Relaxed crystal structures

CdUO4 (Cmmm), relaxed in r2SCAN:
{"group": "Cmmm", "cell": {"a": 7.059, "b": 6.872, "c": 3.526}, "sites": [["U", "2a", 0, 0, 0], ["Cd", "2c", 0.5, 0, 0.5], ["O", "4h", 0.18, 0, 0.5], ["O", "4i", 0, 0.283, 0]]}

GeVO4 (Cmmm), relaxed in r2SCAN:
{"group": "Cmmm", "cell": {"a": 6.277, "b": 6.28, "c": 2.904}, "sites": [["Ge", "2a", 0, 0, 0], ["V", "2c", 0.5, 0, 0.5], ["O", "4h", 0.1961, 0, 0.5], ["O", "4i", 0, 0.2985, 0]]}

HfVO4 (Cmmm), relaxed in r2SCAN:
{"group": "Cmmm", "cell": {"a": 6.497, "b": 6.607, "c": 3.124}, "sites": [["Hf", "2a", 0, 0, 0], ["V", "2c", 0.5, 0, 0.5], ["O", "4h", 0.2093, 0, 0.5], ["O", "4i", 0, 0.3141, 0]]}

MnUO4 (Cmmm), relaxed in r2SCAN:
{"group": "Cmmm", "cell": {"a": 6.647, "b": 6.638, "c": 3.505}, "sites": [["U", "2a", 0, 0, 0], ["Mn", "2c", 0.5, 0, 0.5], ["O", "4h", 0.1943, 0, 0.5], ["O", "4i", 0, 0.2958, 0]]}

MnUO4 (Cmmm), relaxed in r2SCAN+U:
{"group": "Cmmm", "cell": {"a": 6.735, "b": 6.66, "c": 3.507}, "sites": [["U", "2a", 0, 0, 0], ["Mn", "2c", 0.5, 0, 0.5], ["O", "4h", 0.1904, 0, 0.5], ["O", "4i", 0, 0.2933, 0]]}

MnUO4 (Pbcn), relaxed in r2SCAN:
{"group": "Pbcn", "cell": {"a": 4.88, "b": 11.691, "c": 5.26}, "sites": [["Mn", "4c", 0, 0.0647, 0.25], ["U", "4c", 0, 0.3339, 0.25], ["O", "8d", 0.2168, 0.1874, 0.1025], ["O", "8d", 0.2296, 0.0487, 0.5939]]}
